Relaxed surfaces of Nb2WRe5N12 (Amm2)

Miller indices refer to the conventional cell with roughly a = 10.5 Å, b = 8.5 Å, c = 4.9 Å. A slab's termination, or an adsorbate's site, needn't be the most stable one. Unless it was free, the lattice is the bulk crystal's, which may come from another functional.

A (100) slab with N10Re6 beyond the crystal's formula (N34Nb4Re16W2), relaxed in r2SCAN:
56
Lattice="4.9255 0 0 -0.0032 8.5294 0 0 0 27.7796" pbc="T T F"
N 1.637 0.059 7.528
N 1.663 2.813 7.513
N 4.096 4.215 7.494
N 1.629 5.684 7.467
N 4.092 7.165 7.503
Re 0.875 1.457 8.725
Re 3.274 2.845 8.683
Re 0.802 4.265 8.682
Re 3.283 5.697 8.66
Re 0.824 7.095 8.684
Re 3.236 8.513 8.669
N 4.104 1.412 9.894
N 1.656 5.667 9.932
N 1.639 2.879 9.99
N 4.09 4.281 9.957
N 4.112 7.104 9.965
N 1.628 8.512 9.995
Nb 4.904 0.003 11.173
Nb 2.473 4.253 11.254
N 3.317 0.025 12.637
N 0.792 1.399 12.633
N 3.275 2.889 12.635
N 0.857 4.293 12.63
N 3.262 5.671 12.636
N 0.799 7.169 12.639
Re 1.663 0.019 13.89
Re 4.089 1.458 13.89
W 1.621 2.829 13.89
Re 4.144 4.283 13.89
Re 1.62 5.739 13.89
W 4.085 7.106 13.89
N 3.317 0.025 15.143
N 0.792 1.399 15.146
N 3.275 2.889 15.145
N 0.857 4.293 15.149
N 3.262 5.671 15.143
N 0.799 7.169 15.141
Nb 2.473 4.253 16.526
Nb 4.904 0.003 16.606
N 1.639 2.879 17.79
N 4.09 4.281 17.823
N 1.656 5.667 17.848
N 4.112 7.104 17.814
N 1.628 8.512 17.785
N 4.104 1.412 17.886
Re 0.875 1.457 19.054
Re 3.274 2.845 19.097
Re 0.802 4.265 19.097
Re 3.283 5.697 19.12
Re 0.824 7.095 19.095
Re 3.236 8.513 19.11
N 1.637 0.059 20.251
N 1.663 2.813 20.266
N 4.096 4.215 20.285
N 1.629 5.684 20.312
N 4.092 7.165 20.277

A (100) slab with N6Re3 beyond the crystal's formula (N18Nb2Re8W), relaxed in r2SCAN:
29
Lattice="4.9255 0 0 2.4643 4.2647 0 0 0 27.7796" pbc="T T F"
N 3.287 0.002 7.488
N 5.744 1.42 7.488
N 3.281 2.85 7.489
Re 1.662 0.002 8.687
Re 4.094 1.441 8.683
Re 6.557 2.827 8.687
N 3.297 0.003 9.965
N 5.737 1.412 9.965
N 3.281 2.85 9.967
Nb 2.468 4.258 11.199
N 1.6 0.014 12.637
N 4.123 1.39 12.636
N 6.578 2.886 12.637
Re 3.252 0.007 13.89
Re 5.757 1.452 13.89
W 3.296 2.823 13.89
N 1.6 0.014 15.143
N 4.123 1.39 15.143
N 6.578 2.886 15.143
Nb 2.468 4.258 16.58
N 3.297 0.003 17.815
N 5.737 1.412 17.815
N 3.281 2.85 17.812
Re 1.662 0.002 19.092
Re 4.094 1.441 19.097
Re 6.557 2.827 19.092
N 3.287 0.002 20.291
N 5.744 1.42 20.291
N 3.281 2.85 20.29

A (100) slab with N4Re3 beyond the crystal's formula (N16Nb2Re8W), relaxed in r2SCAN:
27
Lattice="4.9255 0 0 2.4643 4.2647 0 0 0 27.7796" pbc="T T F"
N 5.736 1.415 7.52
N 3.272 2.854 7.521
Re 1.626 0.002 8.692
Re 4.112 1.482 8.685
Re 1.65 2.784 8.688
N 3.305 0.002 9.868
N 0.819 1.418 10.003
N 3.288 2.842 10.006
Nb 2.464 4.257 11.183
N 1.575 0.016 12.639
N 4.098 1.386 12.634
N 6.55 2.889 12.634
Re 3.228 0.007 13.89
Re 5.73 1.454 13.89
W 3.268 2.825 13.89
N 1.575 0.016 15.14
N 4.098 1.386 15.146
N 6.55 2.889 15.146
Nb 2.464 4.257 16.597
N 0.819 1.418 17.777
N 3.288 2.842 17.774
N 3.305 0.002 17.911
Re 1.626 0.002 19.087
Re 4.112 1.482 19.094
Re 1.65 2.784 19.091
N 5.736 1.415 20.26
N 3.272 2.854 20.258
